Relaxed point defects in BiTa7O19 (P-6c2)

Each is one defect in a periodic cell, named by the atoms that it adds and removes. Nearby atoms may have rearranged, and its site needn't be the most stable one. Unless it was free, the lattice is the bulk crystal's, which may come from another functional.

One interstitial Al atom (AlBi6O114Ta42, charge +3), loosely relaxed in r2SCAN:
163
Lattice="9.3392 5.392 0 0 10.784 0 0 0 20.0554" pbc="T T T"
Ta 3.088 8.968 0.02
O 1.642 3.793 1.093
O 5.208 4.916 1.123
O 2.516 7.449 1.139
O 4.725 9.205 1.14
O 5.521 12.899 1.118
O 7.846 14.612 1.143
O 8.79 7.437 1.179
O 8.347 10.2 1.159
O 2.076 10.271 1.152
O 6.228 10.731 2.626
O 3.116 5.406 2.673
O 0.037 10.734 2.766
O 1.675 1.855 2.997
Ta 1.897 3.834 3.006
Ta 5.136 5.281 3.024
O 0.648 8.252 3.044
O 3.983 11.242 3.046
Ta 5.53 12.558 2.994
O 0.799 5.695 3.099
O 6.95 5.943 3.066
Ta 2.247 7.173 3.138
O 4.661 7.204 3.148
Ta 8.441 7.157 3.133
O 7.014 8.573 3.119
Ta 5.045 9.149 3.142
Ta 8.182 10.518 3.135
Ta 2.083 10.781 3.119
O 7.655 12.504 3.106
Ta 8.274 14.458 3.116
O 3.928 3.211 3.185
O 3.043 8.999 3.318
O 6.27 14.401 3.263
O 0.008 3.532 3.46
Al 4.016 3.316 5.014
O 2.273 3.82 5.006
O 4.791 4.965 5.012
O 8.722 6.883 4.999
O 2.444 6.952 5.023
O 5.139 9.492 5.023
O 1.809 10.648 5.014
O 7.842 10.568 5.01
O 5.193 12.7 5.011
O 8.283 14.768 5.003
O 0.009 3.56 6.527
O 6.241 3.604 6.749
O 3.071 8.98 6.714
O 3.901 3.201 6.841
O 0.785 5.7 6.948
O 7.041 5.852 6.941
Ta 8.53 7.148 6.875
Ta 2.179 7.193 6.907
O 4.788 7.186 6.881
O 7.054 8.557 6.92
Ta 5.092 9.092 6.897
Ta 8.168 10.527 6.892
Ta 2.104 10.765 6.906
O 7.646 12.516 6.917
Ta 8.224 14.511 6.894
O 1.564 1.852 7.002
Ta 1.894 3.845 7.015
Ta 5.159 5.286 7
O 0.618 8.273 6.972
O 3.937 11.313 6.998
Ta 5.513 12.554 7.036
O 3.122 5.428 7.316
O 0.066 10.719 7.275
O 6.211 10.725 7.375
O 1.642 3.792 8.919
O 5.215 4.917 8.898
O 8.787 7.443 8.852
O 2.52 7.452 8.879
O 4.727 9.208 8.878
O 8.344 10.206 8.865
O 2.087 10.272 8.876
O 5.523 12.896 8.911
O 7.837 14.609 8.883
Ta 3.094 8.974 10.01
Ta 9.311 8.956 10.047
Ta 6.26 3.615 10.08
Bi 6.187 10.712 10.148
Bi 0.037 10.771 10.053
Bi 3.109 5.417 10.166
O 7.675 9.206 11.145
O 6.803 12.849 11.146
O 0.564 2.028 11.167
O 4.613 3.886 11.169
O 1.015 4.853 11.156
O 7.264 4.888 11.169
O 3.683 7.444 11.168
O 1.49 9.249 11.159
O 4.157 10.234 11.155
O 6.215 10.775 12.647
O 3.101 5.392 12.672
O 9.338 16.163 12.709
O 2.344 3.125 13.101
O 5.457 5.873 13.116
O 1.5 7.171 13.096
O 7.746 7.19 13.121
O 5.439 8.538 13.123
O 8.539 11.217 13.102
O 2.37 11.273 13.098
O 4.682 12.576 13.104
O 8.548 13.891 13.097
Ta 0.884 1.782 13.164
Ta 4.227 3.72 13.166
Ta 1.095 5.236 13.16
Ta 7.341 5.255 13.176
Ta 3.99 7.192 13.172
Ta 1.094 9.091 13.165
Ta 7.347 9.12 13.173
Ta 4.22 10.621 13.171
Ta 7.069 12.578 13.168
O 6.222 3.603 13.369
O 3.093 8.98 13.365
O 9.335 8.968 13.356
O 0.638 1.556 15.038
O 4.145 4.064 15.038
O 1.424 5.146 15.034
O 7.673 5.15 15.042
O 3.712 6.948 15.038
O 1.026 9.419 15.041
O 7.248 9.459 15.038
O 4.553 10.555 15.042
O 6.855 12.339 15.041
O 6.23 3.605 16.71
O 3.087 8.989 16.713
O 9.332 8.963 16.717
Ta 0.886 1.781 16.911
Ta 4.236 3.73 16.91
Ta 1.105 5.219 16.908
Ta 7.334 5.271 16.908
Ta 3.983 7.202 16.906
Ta 1.085 9.074 16.917
Ta 7.347 9.133 16.906
Ta 4.218 10.628 16.919
Ta 7.07 12.575 16.92
O 2.336 3.148 16.975
O 5.449 5.873 16.962
O 1.509 7.161 16.978
O 7.737 7.196 16.961
O 5.437 8.542 16.955
O 8.535 11.199 16.973
O 2.381 11.3 16.988
O 4.684 12.584 16.976
O 8.557 13.866 16.991
O 3.104 5.395 17.405
O 6.212 10.779 17.437
O 9.338 16.161 17.363
O 0.561 2.029 18.91
O 4.619 3.886 18.908
O 1.01 4.856 18.918
O 7.264 4.889 18.911
O 3.682 7.451 18.907
O 7.672 9.205 18.936
O 1.489 9.251 18.915
O 4.153 10.236 18.925
O 6.805 12.853 18.936
Bi 3.109 5.421 19.916
Ta 6.256 3.615 20.003
Ta 9.316 8.961 20.026
Bi 6.185 10.698 19.951
Bi 0.032 10.773 20.018

One interstitial Al atom (AlBi6O114Ta42, charge +1), loosely relaxed in r2SCAN:
163
Lattice="9.3392 5.392 0 0 10.784 0 0 0 20.0554" pbc="T T T"
Ta 6.261 3.657 0.022
Ta 9.283 8.998 0.003
Al 3.436 11.771 0.949
O 2.19 10.451 1.031
O 1.657 3.794 1.139
O 2.474 7.444 1.145
O 8.753 7.441 1.13
O 4.685 9.177 1.135
O 5.19 4.872 1.168
O 8.354 10.257 1.176
O 7.856 14.68 1.161
O 5.795 12.986 1.268
O 0.024 0.018 2.656
O 3.081 5.381 2.701
O 6.235 10.776 2.742
O 3.832 11.429 2.718
O 6.964 8.384 3.05
O 1.571 1.786 3.066
O 3.939 3.182 3.123
O 7.041 5.779 3.103
O 0.767 5.974 3.093
O 4.626 7.148 3.09
Ta 8.5 7.196 3.136
O 0.839 8.648 3.092
Ta 5.176 9.057 3.074
Ta 8.285 10.729 3.102
O 7.785 12.644 3.127
Ta 2.001 3.713 3.152
Ta 5.075 5.202 3.164
Ta 2.3 7.224 3.156
Ta 1.927 10.571 3.209
Ta 5.466 12.609 3.206
Ta 8.198 14.611 3.16
O 0.001 3.622 3.33
O 3.164 9.05 3.306
O 6.244 3.611 3.495
O 2.066 4.057 5.016
O 4.764 5.19 5.04
O 2.479 7.008 5.024
O 8.733 6.962 5.009
O 5.156 9.426 4.968
O 7.93 10.544 4.987
O 1.756 10.614 5.04
O 5.527 12.28 5.049
O 8.372 14.865 5.037
O 6.233 3.599 6.644
O 0.009 3.584 6.686
O 3.098 9 6.697
Ta 1.994 3.762 6.91
Ta 5.12 5.267 6.916
O 0.777 5.832 6.937
Ta 2.23 7.196 6.921
Ta 8.474 7.19 6.899
O 6.999 8.525 6.909
Ta 5.098 9.139 6.859
Ta 8.213 10.623 6.865
Ta 5.37 12.606 6.946
O 7.775 12.571 6.937
Ta 8.225 14.515 6.915
O 1.591 1.81 6.974
O 3.884 3.131 6.961
O 7.002 5.864 6.951
O 4.692 7.203 6.954
O 0.745 8.476 6.989
Ta 2.029 10.679 6.983
O 3.899 11.254 6.995
O 6.226 10.772 7.349
O 3.116 5.401 7.368
O 0.013 10.782 7.353
O 1.627 3.849 8.895
O 5.198 4.853 8.89
O 2.524 7.457 8.894
O 8.752 7.451 8.884
O 4.739 9.235 8.877
O 8.308 10.245 8.877
O 2.097 10.282 8.916
O 5.647 12.842 8.901
O 7.833 14.633 8.885
Bi 3.118 5.355 10.047
Ta 3.138 8.964 10.027
Ta 9.335 8.984 10.024
Bi 6.252 10.745 10.02
Ta 6.236 14.372 10.046
Bi 0.003 0.009 10.068
O 0.582 2.048 11.16
O 4.605 3.843 11.166
O 1.035 4.851 11.167
O 7.264 4.872 11.164
O 3.718 7.442 11.159
O 1.509 9.235 11.162
O 7.719 9.234 11.164
O 4.164 10.239 11.163
O 6.82 12.843 11.171
O 3.122 5.379 12.689
O 0.008 10.768 12.681
O 6.232 10.774 12.695
O 2.341 3.125 13.109
O 5.473 5.852 13.105
O 1.538 7.17 13.088
Ta 4.002 7.181 13.139
O 7.781 7.176 13.116
O 5.469 8.505 13.102
Ta 1.124 9.093 13.142
Ta 4.229 10.63 13.134
O 8.576 11.239 13.114
O 2.357 11.253 13.095
O 4.66 12.571 13.101
O 8.569 13.902 13.097
Ta 0.872 1.785 13.158
Ta 4.236 3.718 13.169
Ta 1.126 5.226 13.161
Ta 7.353 5.234 13.155
Ta 7.354 9.119 13.172
Ta 7.099 12.568 13.158
O 0.006 3.581 13.368
O 3.119 8.972 13.371
O 6.232 14.371 13.371
O 0.646 1.535 15.036
O 1.435 5.146 15.041
O 7.689 5.133 15.033
O 3.741 6.904 15.011
O 1.026 9.416 15.03
O 7.281 9.442 15.045
O 4.574 10.518 15.011
O 6.856 12.35 15.048
O 4.155 4.011 15.052
O 0.017 3.58 16.693
O 6.206 3.584 16.728
O 3.112 8.912 16.651
Ta 0.856 1.771 16.917
Ta 4.209 3.655 16.926
Ta 1.104 5.247 16.916
Ta 7.362 5.208 16.896
O 5.51 5.883 16.942
Ta 4.021 7.128 16.865
O 5.463 8.506 16.917
Ta 1.132 9.107 16.899
Ta 7.36 9.102 16.93
Ta 4.228 10.56 16.867
Ta 7.08 12.569 16.921
O 2.352 3.043 16.989
O 1.494 7.167 16.972
O 7.816 7.163 16.951
O 2.331 11.162 16.964
O 8.553 11.235 16.992
O 4.646 12.524 16.983
O 8.543 13.924 16.972
O 3.113 5.349 17.334
O 0.009 10.753 17.417
O 6.213 10.764 17.411
O 4.143 10.039 18.812
O 0.599 2.033 18.921
O 4.593 3.869 18.926
O 1.053 4.82 18.909
O 7.267 4.925 18.927
O 3.712 7.349 18.884
O 1.484 9.159 18.931
O 7.753 9.183 18.894
O 6.745 12.893 18.916
Bi 3.09 5.256 20.039
Bi 9.308 5.441 19.964
Ta 3.098 8.802 19.97
Bi 5.982 10.929 19.966

One interstitial Al atom (AlBi6O114Ta42, charge +2, atomic moments summing to 0.8 μB), loosely relaxed in r2SCAN:
163
Lattice="9.3392 5.392 0 0 10.784 0 0 0 20.0554" pbc="T T T"
Ta 3.089 8.969 0.02
O 1.654 3.801 1.081
O 5.2 4.919 1.103
O 2.514 7.444 1.127
O 4.729 9.205 1.127
O 8.346 10.207 1.141
O 2.079 10.275 1.145
O 5.526 12.894 1.106
O 7.849 14.611 1.136
O 8.793 7.437 1.171
O 6.227 10.731 2.62
O 3.117 5.406 2.675
O 0.038 10.731 2.763
O 1.666 1.858 2.996
Ta 1.892 3.839 3.007
Ta 5.136 5.282 3.026
O 0.644 8.248 3.039
O 3.982 11.246 3.046
Ta 5.53 12.56 2.998
O 0.797 5.692 3.09
O 6.955 5.939 3.067
Ta 2.244 7.172 3.137
O 4.666 7.207 3.139
Ta 8.444 7.152 3.134
O 7.014 8.572 3.115
Ta 5.045 9.144 3.138
Ta 8.179 10.516 3.135
Ta 2.086 10.785 3.119
O 7.653 12.504 3.101
Ta 8.27 14.457 3.114
O 3.924 3.21 3.185
O 6.267 3.619 3.243
O 3.041 8.996 3.305
O 0.004 3.532 3.455
Al 4.017 3.321 5.013
O 2.273 3.828 5.006
O 4.798 4.968 5.012
O 2.433 6.95 5.022
O 8.719 6.879 5.001
O 5.136 9.472 5.021
O 1.822 10.649 5.014
O 7.857 10.589 5.01
O 5.201 12.707 5.012
O 8.274 14.759 5.003
O 0.005 3.557 6.536
O 3.066 8.98 6.728
O 3.901 3.202 6.838
O 6.241 3.608 6.771
O 7.035 5.858 6.943
Ta 8.518 7.145 6.874
Ta 2.181 7.191 6.905
O 4.778 7.192 6.89
O 7.048 8.557 6.922
Ta 5.086 9.098 6.898
Ta 8.168 10.526 6.891
Ta 2.105 10.772 6.906
O 7.645 12.517 6.921
Ta 8.224 14.507 6.896
O 1.573 1.856 7.011
Ta 1.89 3.848 7.011
Ta 5.152 5.287 6.995
O 0.783 5.698 6.952
O 0.617 8.27 6.976
O 3.944 11.306 6.993
Ta 5.518 12.557 7.033
O 3.12 5.428 7.32
O 0.063 10.719 7.276
O 6.213 10.726 7.387
O 1.652 3.804 8.932
O 5.204 4.919 8.915
O 2.515 7.448 8.891
O 8.792 7.441 8.858
O 4.731 9.207 8.893
O 8.344 10.212 8.882
O 2.089 10.277 8.884
O 5.526 12.892 8.922
O 7.839 14.611 8.889
Ta 3.093 8.972 10.01
Ta 9.313 8.961 10.044
Bi 0.035 10.776 10.048
Ta 6.253 3.617 10.074
Bi 3.115 5.413 10.147
Bi 6.19 10.712 10.135
O 0.566 2.026 11.173
O 4.61 3.876 11.178
O 1.014 4.85 11.167
O 7.263 4.888 11.172
O 3.685 7.447 11.175
O 1.489 9.249 11.166
O 7.676 9.203 11.151
O 4.155 10.237 11.16
O 6.804 12.852 11.153
O 3.101 5.391 12.681
O 6.215 10.775 12.653
O 9.338 16.163 12.716
O 2.345 3.123 13.107
O 5.457 5.874 13.117
O 1.5 7.171 13.099
O 7.744 7.189 13.123
O 5.439 8.538 13.125
O 8.539 11.218 13.104
O 2.37 11.272 13.101
O 4.681 12.575 13.109
O 8.549 13.89 13.099
Ta 0.883 1.782 13.165
Ta 4.227 3.72 13.167
Ta 1.097 5.235 13.16
Ta 7.341 5.253 13.175
Ta 3.989 7.191 13.171
Ta 1.095 9.091 13.165
Ta 7.348 9.12 13.172
Ta 4.222 10.619 13.17
Ta 7.069 12.578 13.165
O 6.222 3.603 13.373
O 3.093 8.979 13.368
O 9.335 8.968 13.363
O 0.636 1.554 15.039
O 4.148 4.068 15.038
O 1.425 5.143 15.035
O 7.673 5.149 15.042
O 3.711 6.95 15.039
O 1.028 9.42 15.042
O 7.249 9.458 15.038
O 4.553 10.551 15.042
O 6.855 12.34 15.04
O 6.231 3.605 16.705
O 3.087 8.988 16.711
O 9.332 8.961 16.712
Ta 0.888 1.781 16.913
Ta 4.237 3.73 16.91
Ta 1.105 5.218 16.911
Ta 7.334 5.269 16.909
Ta 3.981 7.2 16.908
Ta 1.086 9.074 16.918
Ta 7.347 9.131 16.907
Ta 4.22 10.625 16.92
Ta 7.068 12.574 16.92
O 2.338 3.146 16.969
O 5.449 5.871 16.961
O 1.51 7.161 16.976
O 7.734 7.194 16.959
O 5.437 8.54 16.952
O 8.536 11.201 16.97
O 2.383 11.3 16.984
O 4.686 12.582 16.97
O 8.558 13.866 16.987
O 3.104 5.394 17.4
O -0.001 10.769 17.357
O 6.213 10.777 17.429
O 0.563 2.026 18.904
O 4.617 3.876 18.9
O 1.008 4.852 18.909
O 7.265 4.888 18.907
O 3.686 7.453 18.902
O 7.674 9.202 18.929
O 1.488 9.251 18.91
O 4.151 10.241 18.92
O 6.807 12.854 18.929
Bi 3.112 5.417 19.932
Ta 6.252 3.615 20.007
Ta 9.316 8.963 20.03
Bi 6.187 10.703 19.959
Bi 0.035 10.776 20.026
